Relaxed structures: I-42m Zr3GeO8(101) on Fm-3m BaSe(100)

3 cells of Zr3GeO8(101) on 4 of BaSe(100), with [11-1] along [001]; the film is strained by +4.9% and −4.4% in the plane and −0.1% along its normal. The learned potential PET-MAD placed the film on the substrate, for up to three pairs of terminations. DFT then relaxed up to 6 Å on each side of the interface, with the rest of the substrate held and the rest of the film rigid, and the same atoms of each slab alone.

The interface (24 Ba, 12 Ge, 96 O, 24 Se and 36 Zr atoms), relaxed in r2SCAN+rVV10:
192
Lattice="4.6734 4.6734 0 -9.3468 9.3468 0 0 0 50.4" pbc="T T F"
Se 0.002 0.005 7.109
Ba -2.334 2.341 7.131
Ba 2.339 2.34 7.131
Se -4.672 4.679 7.109
Se 0.002 4.679 7.109
Ba -7.008 7.014 7.131
Ba -2.334 7.014 7.131
Se -4.672 9.352 7.109
Ba 0.003 0.005 10.361
Se -2.335 2.343 10.367
Se 2.338 2.343 10.367
Ba -4.67 4.679 10.361
Ba 0.003 4.679 10.361
Se -7.008 7.017 10.367
Se -2.335 7.017 10.367
Ba -4.67 9.352 10.361
Se 0 0 13.682
Ba -2.337 2.337 13.682
Ba 2.337 2.337 13.682
Se -4.673 4.673 13.682
Se 0 4.673 13.682
Ba -7.01 7.01 13.682
Ba -2.337 7.01 13.682
Se -4.673 9.347 13.682
Ba 0 0 16.986
Se -2.337 2.337 16.986
Se 2.337 2.337 16.986
Ba -4.673 4.673 16.986
Ba 0 4.673 16.986
Se -7.01 7.01 16.986
Se -2.337 7.01 16.986
Ba -4.673 9.347 16.986
Ba -6.906 7.088 20.215
Se -4.563 9.39 20.174
Ba 2.323 2.375 20.251
Ba -2.298 6.963 20.296
Se -9.319 9.348 20.276
Se -0.11 4.569 20.363
Ba 2.244 6.909 20.37
Se -0.003 9.339 20.418
Ba -4.409 9.734 23.363
Se -6.885 11.693 23.407
Ba -9.212 9.389 23.541
Se -2.271 7.011 23.593
Se -6.671 7.419 23.55
Se 2.065 6.468 23.774
Ba -4.69 4.814 23.883
Ba -0.264 4.087 24.045
O -0.058 1.821 25.73
O -4.76 9.423 25.804
O -0.238 8.036 25.902
Zr -6.762 8.22 26.214
Zr 2.48 5.365 26.268
Zr -2.212 6.784 26.261
O -4.062 12.712 26.345
O 0.536 4.877 26.414
O -2.209 4.645 26.458
O -4.158 6.319 26.475
O 2.526 3.262 26.704
O -2.189 10.854 26.68
Ge 1.16 2.118 26.964
Ge -3.619 3.686 27.021
Ge -3.605 9.841 27.041
O -7.304 9.994 27.419
O 1.892 6.87 27.543
O -2.793 8.356 27.564
O 3.73 5.215 27.871
O -1.073 6.645 27.915
O -5.696 8.218 27.911
Zr -5.017 12.675 28.162
Zr -0.273 4.871 28.296
Zr -4.999 6.403 28.321
O 0.303 2.722 28.446
O 0.276 8.918 28.53
O -4.436 10.506 28.459
O -1.805 3.918 29.252
O -1.837 10.115 29.299
O -6.47 11.702 29.273
Zr -1.575 1.804 29.407
O 1.392 4.977 29.441
Zr -1.636 7.997 29.421
O -8.024 8.098 29.409
Zr -6.315 9.585 29.371
O -3.327 6.507 29.492
O 3.769 4.657 30.348
O -0.866 6.181 30.323
O -5.573 7.758 30.335
Zr 1.61 3.237 30.55
Zr -3.112 11.047 30.547
Zr -3.098 4.764 30.564
O -0.273 2.516 31.025
O -0.288 8.711 31.046
O -4.96 10.287 31.03
O 1.791 7.088 31.108
O -2.889 8.636 31.116
O -7.566 10.202 31.098
Ge 0.302 6.25 31.619
Ge -4.371 7.808 31.619
Ge -9.045 9.366 31.619
O 0.814 4.655 32.158
O -3.859 6.213 32.158
O -3.859 12.444 32.158
O 2.706 3.08 32.259
O -1.967 4.638 32.259
O -1.967 10.869 32.259
Zr -1.152 2.886 32.862
Zr -1.152 9.117 32.862
Zr -5.826 10.675 32.862
O -0.609 0.646 33.01
O -0.609 6.877 33.01
O -5.282 8.435 33.01
O 1.987 6.531 33.734
O -2.686 8.089 33.734
O -7.36 9.647 33.734
Zr 2.167 4.389 33.877
Zr -2.506 5.947 33.877
Zr -7.18 7.505 33.877
O 0.531 2.851 34.012
O -4.143 4.409 34.012
O -4.143 10.64 34.012
O -1.662 4.156 34.744
O -1.661 10.387 34.744
O -6.335 11.945 34.744
Zr 0.684 1.119 35.099
Zr 0.684 7.351 35.099
Zr -3.99 8.909 35.099
O 3.481 5.114 35.528
O -1.192 6.672 35.528
O -5.865 8.23 35.528
O 0.898 5.056 35.572
O -3.775 6.614 35.572
O -3.775 12.845 35.572
Ge -0.57 4.214 36.13
Ge -5.244 5.772 36.13
Ge -5.244 12.003 36.13
O -0.058 2.619 36.67
O -0.058 8.85 36.67
O -4.732 10.408 36.67
O 1.834 7.276 36.77
O -2.84 8.833 36.77
O -7.513 10.391 36.77
Zr 2.649 5.524 37.373
Zr -2.025 7.082 37.373
Zr -6.698 8.639 37.373
O 3.192 3.283 37.521
O -1.482 4.841 37.521
O -6.155 6.399 37.521
Zr 1.278 2.347 38.35
Zr -3.395 3.905 38.35
O 1.138 4.475 38.284
O -3.536 6.033 38.284
Zr -3.395 10.136 38.35
O -3.536 12.264 38.284
O -0.334 0.786 38.464
O -0.334 7.018 38.464
O -5.007 8.576 38.464
O 2.068 6.766 39.251
O -2.606 8.324 39.251
O -7.279 9.882 39.251
Zr -0.144 5.306 39.63
Zr -4.817 6.864 39.63
Zr -4.817 13.095 39.63
O 0.074 3.017 40.069
O 0.074 9.248 40.069
O -4.599 10.806 40.069
O 2.687 2.986 40.157
O -1.987 4.543 40.157
O -1.987 10.775 40.157
Ge -1.493 2.372 40.57
Ge -1.493 8.603 40.57
Ge -6.167 10.161 40.57
O 3.814 5.401 40.976
O -0.859 6.959 40.976
O -5.533 8.517 40.976
O 0.838 5.091 41.505
O -3.835 6.649 41.505
O -3.835 12.88 41.505
O -2.45 2.756 41.996
O -2.45 8.987 41.996
O -7.124 10.545 41.996
Zr 1.788 3.323 42.072
Zr -2.885 4.881 42.072
Zr -2.885 11.112 42.072
Zr 0.139 0.46 42.657
Zr 0.139 6.692 42.657
Zr -4.535 8.25 42.657
O 0.311 2.391 43.082
O 0.311 8.622 43.082
O -4.362 10.18 43.082
O 3.172 4.128 43.276
O -1.502 5.686 43.276
O -6.175 7.244 43.276

The strained slab of I-42m Zr3GeO8(101) alone (12 Ge, 96 O and 36 Zr atoms), relaxed in r2SCAN+rVV10:
144
Lattice="4.6734 4.6734 0 -9.3468 9.3468 0 0 0 30.72" pbc="T T F"
O -0.179 1.526 6.605
O -0.178 7.762 6.608
O -4.854 9.314 6.604
Zr 2.669 5.151 7.137
Zr -2.003 6.711 7.139
Zr -6.68 8.266 7.136
O 2.503 3.05 7.305
O -2.167 4.61 7.308
O 0.652 4.84 7.253
O -4.02 6.392 7.259
O -2.173 10.839 7.301
O -4.023 12.628 7.256
Ge 1.101 2.007 7.713
Ge 1.102 8.24 7.716
Ge -3.575 9.796 7.712
O 2.017 6.808 8.288
O -2.657 8.367 8.288
O -7.33 9.924 8.287
O 3.594 4.983 8.825
O -1.076 6.543 8.825
O -5.755 8.098 8.823
Zr -0.223 4.717 9.019
Zr -4.894 6.278 9.025
Zr -4.896 12.508 9.023
O 0.267 2.608 9.201
O 0.27 8.841 9.205
O -4.407 10.397 9.201
O -1.795 3.877 10.093
O -1.796 10.109 10.091
O -6.47 11.666 10.091
Zr -1.599 1.768 10.26
O 1.332 4.95 10.308
O -3.338 6.509 10.309
Zr -1.597 8 10.262
O -8.014 8.065 10.309
Zr -6.272 9.557 10.26
O 3.762 4.669 11.265
O -0.913 6.228 11.268
O -5.583 7.784 11.264
Zr 1.664 3.227 11.418
Zr -3.008 4.784 11.418
Zr -3.009 11.015 11.419
O -0.232 2.522 11.864
O -0.232 8.754 11.864
O -4.906 10.311 11.864
O 1.825 7.079 11.961
O -2.848 8.637 11.961
O -7.521 10.194 11.961
Ge 0.351 6.24 12.483
Ge -4.323 7.798 12.483
Ge -8.996 9.355 12.483
O 0.863 4.644 13.023
O -3.811 6.202 13.023
O -3.811 12.433 13.023
O 2.755 3.07 13.123
O -1.919 4.628 13.123
O -1.919 10.859 13.123
Zr -1.104 2.876 13.726
Zr -1.104 9.107 13.726
Zr -5.777 10.665 13.726
O -0.561 0.635 13.874
O -0.561 6.867 13.874
O -5.234 8.424 13.874
O 2.036 6.521 14.599
O -2.638 8.079 14.599
O -7.311 9.636 14.599
Zr 2.216 4.379 14.742
Zr -2.458 5.936 14.742
Zr -7.131 7.494 14.742
O 0.579 2.84 14.876
O -4.094 4.398 14.876
O -4.094 10.629 14.876
O -1.613 4.146 15.608
O -1.613 10.377 15.608
O -6.287 11.935 15.608
Zr 0.732 1.109 15.963
Zr 0.732 7.34 15.963
Zr -3.941 8.898 15.963
O 0.947 5.045 16.437
O 3.53 5.104 16.392
O -3.727 6.603 16.437
O -1.143 6.662 16.392
O -5.817 8.219 16.392
O -3.727 12.835 16.437
Ge -0.522 4.204 16.995
Ge -5.195 5.762 16.995
Ge -5.195 11.993 16.995
O -0.01 2.608 17.534
O -0.01 8.84 17.534
O -4.683 10.398 17.534
O 1.882 7.265 17.634
O -2.791 8.823 17.634
O -7.465 10.381 17.634
Zr 2.697 5.513 18.237
Zr -1.976 7.071 18.237
Zr -6.65 8.629 18.237
O 3.24 3.273 18.386
O -1.433 4.831 18.386
O -6.106 6.388 18.386
O 1.186 4.465 19.149
O -3.487 6.022 19.149
O -3.487 12.253 19.149
Zr 1.327 2.336 19.214
Zr -3.347 3.894 19.214
Zr -3.347 10.125 19.214
O -0.285 0.776 19.328
O -0.285 7.007 19.328
O -4.959 8.565 19.328
O 2.116 6.756 20.115
O -2.557 8.313 20.115
O -7.231 9.871 20.115
Zr -0.095 5.295 20.494
Zr -4.769 6.853 20.494
Zr -4.769 13.085 20.494
O 0.122 3.007 20.933
O -4.551 4.564 20.933
O -4.551 10.796 20.933
O 2.735 2.975 21.021
O -1.938 4.533 21.021
O -1.938 10.764 21.021
Ge -1.445 2.361 21.434
Ge -1.445 8.593 21.434
Ge -6.118 10.15 21.434
O 3.863 5.39 21.841
O -0.811 6.948 21.841
O -5.484 8.506 21.841
O 0.887 5.08 22.369
O -3.787 6.638 22.369
O -3.787 12.869 22.369
O -2.402 2.746 22.86
Zr 1.837 3.313 22.936
Zr -2.837 4.871 22.936
O -2.402 8.977 22.86
O -7.075 10.535 22.86
Zr -2.837 11.102 22.936
Zr 0.187 0.45 23.521
Zr 0.187 6.681 23.521
Zr -4.486 8.239 23.521
O 0.36 2.38 23.946
O 0.359 8.612 23.946
O -4.314 10.169 23.946
O 3.22 4.118 24.141
O -1.453 5.676 24.141
O -6.127 7.234 24.141

The interface (24 Ba, 12 Ge, 96 O, 24 Se and 36 Zr atoms), relaxed in r2SCAN+rVV10:
192
Lattice="4.6734 4.6734 0 -9.3468 9.3468 0 0 0 50.4" pbc="T T F"
Se 0.002 0.005 7.019
Ba -2.334 2.341 7.042
Ba 2.339 2.34 7.042
Se -4.672 4.679 7.019
Se 0.002 4.679 7.019
Ba -7.008 7.014 7.042
Ba -2.334 7.014 7.042
Se -4.672 9.352 7.019
Ba 0.003 0.005 10.271
Se -2.335 2.343 10.277
Se 2.338 2.343 10.277
Ba -4.67 4.679 10.271
Ba 0.003 4.679 10.271
Se -7.008 7.017 10.277
Se -2.335 7.017 10.277
Ba -4.67 9.352 10.271
Se 0 0 13.592
Ba -2.337 2.337 13.592
Ba 2.337 2.337 13.592
Se -4.673 4.673 13.592
Se 0 4.673 13.592
Ba -7.01 7.01 13.592
Ba -2.337 7.01 13.592
Se -4.673 9.347 13.592
Ba 0 0 16.897
Se -2.337 2.337 16.897
Se 2.337 2.337 16.897
Ba -4.673 4.673 16.897
Ba 0 4.673 16.897
Se -7.01 7.01 16.897
Se -2.337 7.01 16.897
Ba -4.673 9.347 16.897
Se -9.293 9.376 20.097
Ba -6.968 11.709 20.107
Se -0.107 4.62 20.158
Ba 2.257 6.92 20.185
Se -4.564 9.401 20.235
Ba -2.372 6.988 20.255
Ba -6.918 7.082 20.258
Se -0.022 9.31 20.355
Se 2.414 2.494 23.197
Ba 0.087 0.104 23.307
Ba -0.209 4.31 23.417
Se 2.222 6.549 23.564
Se -2.397 6.824 23.645
Ba -4.54 9.77 23.593
Se -6.812 7.441 23.801
Ba -0.034 9.123 23.809
O 0.886 0.939 25.814
O -3.673 8.898 25.84
O 0.652 7.408 25.869
O 0.289 4.122 25.994
O -4.481 5.585 26.171
O -4.542 11.718 26.211
Zr 1.636 5.633 26.303
Zr -3.034 7 26.322
Zr -7.737 8.399 26.371
Zr 0.526 2.416 27.127
O 2.442 3.707 27.113
O -2.174 5.207 27.138
O -2.222 11.339 27.212
Zr -4.255 10.081 27.342
Zr 0.398 8.635 27.375
O -1.511 1.683 27.54
O -6.223 9.31 27.626
O -1.563 7.845 27.675
O 0.576 6.051 28.059
O -4.144 7.591 28.055
O -8.793 9.02 28.085
Ge -0.978 5.241 28.412
Ge -5.672 6.79 28.449
Ge -5.698 12.959 28.382
O -0.399 3.664 28.903
O 1.442 2.058 28.969
O -5.134 5.216 29.021
O -5.208 11.383 29.004
O -3.167 3.655 29.073
O -3.221 9.862 29.094
Zr 2.313 6.549 29.581
Zr -2.385 8.11 29.628
Zr -7.07 9.668 29.584
O 2.813 4.334 29.776
O -1.83 5.895 29.82
O -6.53 7.456 29.838
Zr 0.931 3.368 30.608
O 0.801 5.522 30.587
O -3.883 7.07 30.596
O -8.565 8.631 30.607
Zr -3.736 4.926 30.669
Zr -3.763 11.16 30.66
O -0.706 1.829 30.776
O -0.704 8.056 30.807
O -5.398 9.604 30.809
O -2.892 3.13 31.524
O -2.892 9.361 31.524
O -7.565 10.919 31.524
Zr 4.127 4.767 31.879
Zr -0.546 6.324 31.879
Zr -5.22 7.882 31.879
O 2.251 4.088 32.309
O -2.422 5.646 32.309
O -7.095 7.204 32.309
O -0.332 4.03 32.353
O -5.006 5.588 32.353
O -5.005 11.819 32.353
Ge -1.8 3.188 32.911
Ge -1.8 9.419 32.911
Ge -6.474 10.977 32.911
O -1.288 1.593 33.45
O -1.288 7.824 33.45
O -5.962 9.382 33.45
O 0.604 6.249 33.55
O -4.07 7.807 33.55
O -8.743 9.365 33.55
Zr 1.419 4.498 34.154
Zr -3.255 6.056 34.154
Zr -3.255 12.287 34.154
O 1.962 2.257 34.302
O -2.712 3.815 34.302
O -2.712 10.046 34.302
O -0.115 3.469 35.026
O -4.789 5.027 35.026
O -4.789 11.258 35.026
Zr 0.065 1.327 35.169
Zr 0.065 7.558 35.169
Zr -4.609 9.116 35.169
O 3.102 4.462 35.304
O -1.572 6.02 35.304
O -6.245 7.578 35.304
O 0.909 5.767 36.036
O -3.764 7.325 36.036
O -8.438 8.883 36.036
Zr -1.419 4.289 36.391
Zr -1.419 10.52 36.391
Zr -6.093 12.078 36.391
O 1.379 2.052 36.82
O -3.295 3.61 36.82
O -3.295 9.841 36.82
O -1.205 1.994 36.864
O -1.205 8.225 36.864
O -5.878 9.783 36.864
Ge 2.001 5.826 37.422
Ge -2.673 7.383 37.422
Ge -7.346 8.941 37.422
O 2.513 4.23 37.962
O -2.161 5.788 37.962
O -6.834 7.346 37.962
O -0.269 4.214 38.062
O -4.942 5.771 38.062
O -4.942 12.003 38.062
Zr 0.526 2.397 38.641
O 0.926 6.493 38.64
O -3.747 8.051 38.64
Zr 0.526 8.628 38.641
O -8.421 9.609 38.64
Zr -4.148 10.186 38.641
O -1.067 1.423 39.643
Zr 3.87 3.952 39.633
Zr -0.803 5.51 39.633
Zr -5.477 7.068 39.633
O -1.067 7.654 39.643
O -5.74 9.212 39.643
O 2.192 2.496 39.82
O -2.482 4.053 39.82
O -2.482 10.285 39.82
O -0.057 3.711 40.744
O -4.73 5.269 40.744
O -4.73 11.501 40.744
Zr -2.049 2.496 41.082
O 0.77 6.214 41.075
O -3.903 7.772 41.075
Zr -2.049 8.727 41.082
O -8.577 9.329 41.075
Zr -6.722 10.285 41.082
O 2.841 4.303 41.653
O -1.832 5.861 41.653
O -6.506 7.418 41.653
Ge 1.153 3.794 42.098
Ge -3.521 5.352 42.098
Ge -3.521 11.583 42.098
O 1.316 2.077 42.534
O -3.357 3.635 42.534
O -3.357 9.866 42.534
Zr -0.088 0.456 42.765
Zr -0.088 6.687 42.765
Zr -4.761 8.245 42.765
O -1.354 1.951 42.867
O -1.354 8.183 42.867
O -6.027 9.74 42.867
O 0.533 4.816 43.387
O -4.141 6.374 43.387
O -4.141 12.605 43.387

The strained slab of I-42m Zr3GeO8(101) alone (12 Ge, 96 O and 36 Zr atoms), relaxed in r2SCAN+rVV10:
144
Lattice="4.6734 4.6734 0 -9.3468 9.3468 0 0 0 30.72" pbc="T T F"
O 0.976 1.032 6.581
O 0.977 7.264 6.58
O -3.696 8.822 6.58
O 0.16 4.032 6.941
O -4.513 5.59 6.941
O -4.514 11.82 6.941
Zr 1.515 5.457 7.231
Zr -3.159 7.014 7.231
Zr -7.833 8.572 7.231
O 2.438 3.609 7.904
O -2.235 5.167 7.903
O -2.235 11.398 7.904
Zr 0.44 2.349 7.975
Zr 0.44 8.58 7.976
Zr -4.234 10.137 7.975
O -1.539 1.56 8.408
O -1.539 7.791 8.408
O -6.213 9.349 8.407
O 0.502 5.976 8.876
O -4.172 7.535 8.875
O -8.845 9.09 8.876
Ge -1.06 5.159 9.191
Ge -5.733 6.716 9.191
Ge -5.734 12.947 9.191
O 1.45 2.058 9.792
O -3.223 3.616 9.793
O -0.488 3.604 9.754
O -5.161 5.162 9.754
O -3.223 9.848 9.792
O -5.162 11.392 9.755
Zr 2.313 6.557 10.38
Zr -2.361 8.114 10.38
Zr -7.034 9.672 10.38
O 2.806 4.32 10.583
O -1.867 5.878 10.583
O -6.541 7.436 10.582
Zr 0.924 3.353 11.412
Zr -3.749 4.911 11.412
O 0.794 5.503 11.368
O -3.879 7.061 11.369
O -8.553 8.619 11.369
Zr -3.749 11.143 11.412
O -0.707 1.808 11.578
O -0.707 8.039 11.578
O -5.38 9.597 11.578
O -2.886 3.112 12.294
O -2.886 9.343 12.294
O -7.56 10.901 12.294
Zr 4.132 4.749 12.649
Zr -0.541 6.307 12.649
Zr -5.215 7.864 12.649
O -0.327 4.012 13.123
O 2.257 4.07 13.079
O -5 5.57 13.123
O -2.417 5.628 13.079
O -7.09 7.186 13.079
O -5 11.801 13.123
Ge -1.795 3.17 13.681
Ge -1.795 9.401 13.681
Ge -6.468 10.959 13.681
O -1.283 1.575 14.22
O -1.283 7.806 14.22
O -5.957 9.364 14.22
O 0.609 6.231 14.321
O -4.064 7.789 14.321
O -8.738 9.347 14.321
Zr 1.424 4.48 14.924
Zr -3.25 6.038 14.924
Zr -3.25 12.269 14.924
O 1.967 2.239 15.072
O -2.706 3.797 15.072
O -2.706 10.028 15.072
O -0.11 3.451 15.797
O -4.784 5.009 15.797
O -4.784 11.24 15.797
Zr 0.07 1.309 15.939
Zr 0.07 7.54 15.939
Zr -4.603 9.098 15.939
O 3.107 4.444 16.074
O -1.567 6.002 16.074
O -6.24 7.56 16.074
O 0.915 5.75 16.806
O -3.759 7.307 16.806
O -8.432 8.865 16.806
Zr -1.414 4.271 17.161
Zr -1.414 10.502 17.161
Zr -6.087 12.06 17.161
O -1.199 1.976 17.634
O 1.384 2.034 17.59
O -3.289 3.592 17.59
O -1.199 8.207 17.634
O -5.873 9.765 17.634
O -3.289 9.823 17.59
Ge 2.006 5.808 18.192
Ge -2.668 7.365 18.192
Ge -7.341 8.923 18.192
O 2.518 4.212 18.732
O -2.156 5.77 18.732
O -6.829 7.328 18.732
O -0.264 4.196 18.832
O -4.937 5.754 18.832
O -4.937 11.985 18.832
Zr 0.531 2.379 19.411
O 0.932 6.475 19.41
O -3.742 8.033 19.41
Zr 0.531 8.611 19.411
O -8.415 9.591 19.41
Zr -4.142 10.168 19.411
O -1.062 1.405 20.413
Zr 3.876 3.934 20.403
Zr -0.798 5.492 20.403
Zr -5.471 7.05 20.403
O -1.062 7.636 20.413
O -5.735 9.194 20.413
O 2.197 2.478 20.59
O -2.477 4.036 20.59
O -2.477 10.267 20.59
O -0.051 3.693 21.515
O -4.725 5.251 21.515
O -4.725 11.483 21.515
O 0.775 6.196 21.845
O -3.898 7.754 21.845
O -8.572 9.312 21.845
Zr -2.044 2.478 21.852
Zr -2.044 8.709 21.852
Zr -6.717 10.267 21.852
O 2.846 4.285 22.424
O -1.827 5.843 22.424
O -6.5 7.401 22.424
Ge 1.158 3.776 22.869
Ge -3.515 5.334 22.869
Ge -3.515 11.566 22.869
O 1.322 2.059 23.304
O -3.352 3.617 23.304
O -3.352 9.848 23.304
Zr -0.083 0.438 23.535
Zr -0.083 6.669 23.535
Zr -4.756 8.227 23.535
O -1.348 1.933 23.637
O -1.348 8.165 23.637
O -6.022 9.723 23.637
O 0.538 4.798 24.157
O -4.136 6.356 24.157
O -4.136 12.587 24.157

The interface (24 Ba, 12 Ge, 96 O, 24 Se and 36 Zr atoms), relaxed in r2SCAN+rVV10:
192
Lattice="4.6734 4.6734 0 -9.3468 9.3468 0 0 0 50.4" pbc="T T F"
Se 0.002 0.005 6.968
Ba -2.334 2.341 6.991
Ba 2.339 2.34 6.991
Se -4.672 4.679 6.968
Se 0.002 4.679 6.968
Ba -7.008 7.014 6.991
Ba -2.334 7.014 6.991
Se -4.672 9.352 6.968
Ba 0.003 0.005 10.22
Se -2.335 2.343 10.226
Se 2.338 2.343 10.226
Ba -4.67 4.679 10.22
Ba 0.003 4.679 10.22
Se -7.008 7.017 10.226
Se -2.335 7.017 10.226
Ba -4.67 9.352 10.22
Se 0 0 13.541
Ba -2.337 2.337 13.541
Ba 2.337 2.337 13.541
Se -4.673 4.673 13.541
Se 0 4.673 13.541
Ba -7.01 7.01 13.541
Ba -2.337 7.01 13.541
Se -4.673 9.347 13.541
Ba 0 0 16.846
Se -2.337 2.337 16.846
Se 2.337 2.337 16.846
Ba -4.673 4.673 16.846
Ba 0 4.673 16.846
Se -7.01 7.01 16.846
Se -2.337 7.01 16.846
Ba -4.673 9.347 16.846
Se -9.285 9.39 20.044
Ba 2.378 2.378 20.054
Ba 2.264 6.926 20.137
Se -4.569 9.376 20.135
Se -0.113 4.615 20.186
Ba -2.361 6.976 20.198
Ba -6.947 7.083 20.189
Se -0.033 9.316 20.333
Se 2.498 2.536 23.104
Ba 0.111 0.16 23.292
Se 2.231 6.584 23.384
Ba -4.534 9.635 23.432
Ba -0.168 4.355 23.494
Se -2.377 6.845 23.546
Se -6.88 7.414 23.659
Ba -0.025 9.176 23.758
O -8.071 10.441 25.646
O 0.99 7.684 25.72
O -3.442 9.068 25.692
Zr 1.868 5.859 26.211
Zr -2.804 7.202 26.28
Zr -7.429 8.611 26.26
O 2.44 3.754 26.539
O 0.238 4.661 26.655
O -2.256 5.152 26.667
O -2.249 11.293 26.736
O -4.463 6.113 26.823
O -4.449 12.324 26.902
O -0.992 1.254 27.015
Zr 0.909 2.487 27.156
O -1.063 7.347 27.233
O -5.693 8.835 27.175
Zr -3.9 10.243 27.336
Zr -3.912 4.099 27.363
O 1.382 6.761 28.116
O -8.012 9.887 28.127
Zr 3.753 4.078 28.189
Zr -0.875 5.479 28.225
O -3.351 8.286 28.172
Zr -5.598 7.006 28.309
O -0.521 3.05 28.849
O 2.052 3.011 28.888
O -2.608 4.451 29.026
O -0.604 9.275 28.961
O -5.268 10.728 28.964
O -2.668 10.678 29.031
Ge -2.097 2.384 29.453
Ge -2.154 8.507 29.489
Ge -6.827 10.034 29.459
O 3.076 5.389 29.84
O -1.632 6.859 29.887
O -6.371 8.381 29.902
O 0.194 5.228 30.049
O -4.535 13.021 30.03
O -4.478 6.786 30.073
Zr 0.964 3.478 30.604
Zr -3.748 11.294 30.646
Zr -3.722 5.043 30.679
O 1.557 7.426 30.885
O -3.118 8.955 30.918
O -7.797 10.558 30.856
O -0.559 2.43 31.517
O -0.559 8.661 31.517
O -5.233 10.219 31.517
Zr 4.294 4.961 31.66
Zr -0.379 6.519 31.66
Zr -5.053 8.077 31.66
O 2.658 3.423 31.795
O -2.016 4.981 31.795
O -2.016 11.212 31.795
O 0.465 4.728 32.527
O -4.208 6.286 32.527
O -4.208 12.517 32.527
Zr -1.863 3.249 32.882
Zr -1.863 9.481 32.882
Zr -6.536 11.039 32.882
O 0.935 1.013 33.311
O 0.935 7.244 33.311
O -3.739 8.802 33.311
O 3.025 5.628 33.355
O -1.648 7.186 33.355
O -6.322 8.744 33.355
Ge 1.557 4.786 33.913
Ge -3.117 6.344 33.913
Ge -7.79 7.902 33.913
O 2.069 3.191 34.453
O -2.605 4.749 34.453
O -2.605 10.98 34.453
O -0.713 3.174 34.553
O -0.713 9.406 34.553
O -5.386 10.963 34.553
Zr 0.102 1.423 35.156
Zr 0.102 7.654 35.156
Zr -4.571 9.212 35.156
O 0.645 5.413 35.304
O -4.028 6.971 35.304
O -4.028 13.202 35.304
O 3.242 5.068 36.029
O -1.432 6.625 36.029
O -6.105 8.183 36.029
Zr -1.252 4.483 36.172
Zr -5.925 6.041 36.172
Zr -5.925 12.272 36.172
O -2.888 2.945 36.306
O -2.888 9.176 36.306
O -7.562 10.734 36.306
O -0.407 2.692 37.038
O -0.407 8.924 37.038
O -5.081 10.482 37.038
Zr 1.938 5.887 37.393
Zr -2.736 7.445 37.393
Zr -7.409 9.003 37.393
O 0.063 5.208 37.822
O -4.611 6.766 37.822
O -4.611 12.997 37.822
O 2.152 3.592 37.867
O -2.521 5.15 37.867
O -2.521 11.381 37.867
Ge 0.705 2.698 38.405
Ge -3.969 4.256 38.405
Ge -3.969 10.487 38.405
O 1.256 7.359 38.93
O -3.417 8.917 38.93
O -8.091 10.475 38.93
O 3.091 5.755 39.12
O -1.583 7.313 39.12
O -6.256 8.871 39.12
Zr 3.781 3.946 39.602
Zr -0.893 5.504 39.602
Zr -5.566 7.062 39.602
O -0.228 3.34 39.775
O -0.228 9.571 39.775
O -4.902 11.129 39.775
O 2.273 2.968 40.488
O -2.4 4.526 40.488
O -2.4 10.757 40.488
Zr -2.052 2.421 40.716
Zr -2.052 8.653 40.716
Zr -6.726 10.21 40.716
O 0.78 5.575 40.887
O -3.893 7.133 40.887
O -8.567 8.691 40.887
O 3.219 5.141 41.758
O -1.454 6.699 41.758
O -6.128 8.257 41.758
Zr 0.927 3.624 41.961
Zr -3.747 5.182 41.961
Zr -3.747 11.413 41.961
O -0.876 3.116 42.2
O -0.876 9.347 42.2
O -5.549 10.905 42.2
O 1.23 1.523 42.335
O 1.23 7.754 42.335
O -3.443 9.312 42.335
Ge 0.125 0.181 42.444
Ge 0.125 6.412 42.444
Ge -4.548 7.97 42.444
O 0.591 5.092 43.442
O -4.083 6.65 43.442
O -4.083 12.881 43.442
